Relaxed structures: Si0.625Ge0.375/Si0.375Ge0.625 on Si(001)

Each layer is strained to the substrate's lattice, and an alloy is one quasirandom cell.

A superlattice of the two layers (Ge44Si52), relaxed in r2SCAN:
96
Lattice="7.682 0 0 0 7.682 0 0 0 33.6494" pbc="T T T"
Si 0.001 0.003 0.722
Si 0.023 3.837 0.693
Ge 3.815 3.865 0.689
Ge 3.84 7.659 0.722
Si 1.891 0.005 2.103
Si 5.791 0.012 2.096
Si 1.891 3.836 2.102
Ge 5.791 3.827 2.092
Si 1.906 1.916 3.471
Si 5.775 1.896 3.484
Si 1.901 5.765 3.457
Ge 5.778 5.787 3.514
Si 3.84 1.91 4.809
Si 3.799 5.769 4.831
Si 0.001 1.912 4.867
Si 0.042 5.767 4.888
Ge 3.832 0.003 6.24
Si 0.028 3.84 6.222
Ge 3.808 3.835 6.21
Si 0.008 7.68 6.248
Si 1.894 0.023 7.628
Si 1.894 3.816 7.627
Ge 5.786 3.874 7.623
Si 5.786 7.653 7.625
Si 1.902 1.916 8.99
Ge 5.779 1.896 9.019
Ge 1.929 5.765 9.012
Si 5.754 5.788 9.042
Ge 3.801 1.914 10.401
Si 3.857 5.772 10.409
Ge 0.042 1.915 10.466
Ge 7.665 5.769 10.472
Ge 3.808 3.866 11.825
Si 0.012 0.005 11.885
Si 0.031 3.839 11.86
Ge 3.832 7.661 11.853
Si 5.782 0.03 13.23
Ge 5.782 3.809 13.232
Si 1.901 3.853 13.264
Si 1.902 7.672 13.263
Si 1.917 1.916 14.612
Si 5.765 1.893 14.643
Si 1.914 5.767 14.638
Ge 5.768 5.79 14.627
Si 0.009 1.911 15.998
Si 3.832 1.911 15.984
Si 0.017 5.771 16.019
Si 3.825 5.771 16.005
Si 0.003 3.841 17.343
Si 3.84 3.838 17.33
Si 3.854 0.003 17.366
Si 7.67 0 17.38
Si 5.758 0.018 18.744
Ge 5.758 3.821 18.738
Ge 1.926 3.867 18.743
Ge 1.926 7.656 18.771
Si 5.762 1.897 20.136
Ge 1.919 1.931 20.182
Si 1.945 5.75 20.193
Ge 5.737 5.786 20.17
Ge 3.88 1.923 21.577
Ge 7.642 1.923 21.587
Ge 0.025 5.756 21.593
Si 3.82 5.756 21.583
Ge 0.005 0.003 23.042
Ge 3.868 3.864 23.022
Ge 3.836 7.658 23
Ge 7.655 3.837 23.064
Ge 1.936 0.028 24.489
Ge 1.935 3.813 24.49
Si 5.747 3.848 24.466
Ge 5.748 7.673 24.464
Si 1.952 1.918 25.92
Ge 5.729 1.948 25.888
Ge 5.732 5.732 25.895
Ge 1.949 5.765 25.927
Ge 0.021 1.922 27.316
Si 3.822 1.922 27.321
Si 3.855 5.761 27.343
Ge 7.667 5.761 27.34
Si 3.871 0.004 28.69
Si 7.653 0.002 28.729
Si 0.004 3.841 28.722
Si 3.839 3.838 28.682
Si 5.755 0.026 30.1
Ge 5.755 3.812 30.1
Ge 1.929 3.875 30.106
Ge 1.928 7.649 30.082
Ge 1.918 1.911 31.509
Si 5.764 1.895 31.506
Si 1.943 5.773 31.54
Ge 5.739 5.787 31.519
Ge 3.864 1.91 32.919
Ge 7.659 1.911 32.947
Si 3.819 5.773 32.925
Ge 0.025 5.771 32.953
